Relaxed point defects in Ti2NbSi (Cmcm)

Each is one defect in a periodic cell, named by the atoms that it adds and removes. Nearby atoms may have rearranged, and its site needn't be the most stable one. Unless it was free, the lattice is the bulk crystal's, which may come from another functional.

One Ti vacancy (Nb12Si12Ti23), relaxed in PBEsol:
47
Lattice="0 9.638 0 10.2084 0 0 -5.1042 -4.819 -7.7722" pbc="T T T"
Ti -1.721 -3.541 -7.453
Ti 1.721 -3.541 -7.453
Ti -3.403 1.327 -7.464
Ti 0 1.294 -7.452
Ti 3.403 1.327 -7.464
Si -3.556 -2.63 -5.916
Si 3.556 -2.63 -5.916
Nb 5.104 -0.474 -5.86
Si 5.104 2.288 -5.87
Si 0 -2.594 -5.833
Nb -1.723 -0.576 -5.837
Nb 1.723 -0.576 -5.837
Si -1.698 2.24 -5.819
Si 1.698 2.24 -5.819
Nb -3.381 4.257 -5.791
Nb 0 4.285 -5.814
Nb 3.381 4.257 -5.791
Ti 0 1.303 -4.191
Ti 3.423 1.302 -4.206
Ti 6.785 1.302 -4.206
Ti -1.754 6.136 -4.238
Ti 1.754 6.136 -4.238
Ti 5.104 6.08 -4.108
Ti 0 -1.297 -3.594
Ti 3.429 -1.331 -3.6
Ti 6.78 -1.331 -3.6
Ti -1.687 3.524 -3.563
Ti 1.687 3.524 -3.563
Ti 5.104 3.51 -3.579
Nb 1.72 0.519 -2.044
Nb 5.104 0.54 -1.953
Nb 8.488 0.519 -2.044
Si 0 2.513 -1.895
Si 3.396 2.565 -1.938
Si 6.812 2.565 -1.938
Nb 0 5.344 -1.927
Nb 3.394 5.358 -1.913
Nb 6.815 5.358 -1.913
Si 1.681 7.4 -1.946
Si 5.104 7.402 -1.915
Si 8.528 7.4 -1.946
Ti 1.702 3.519 -0.308
Ti 5.104 3.494 -0.304
Ti 8.507 3.519 -0.308
Ti 3.384 8.338 -0.309
Ti 6.824 8.338 -0.309
Ti 0 8.537 -0.311
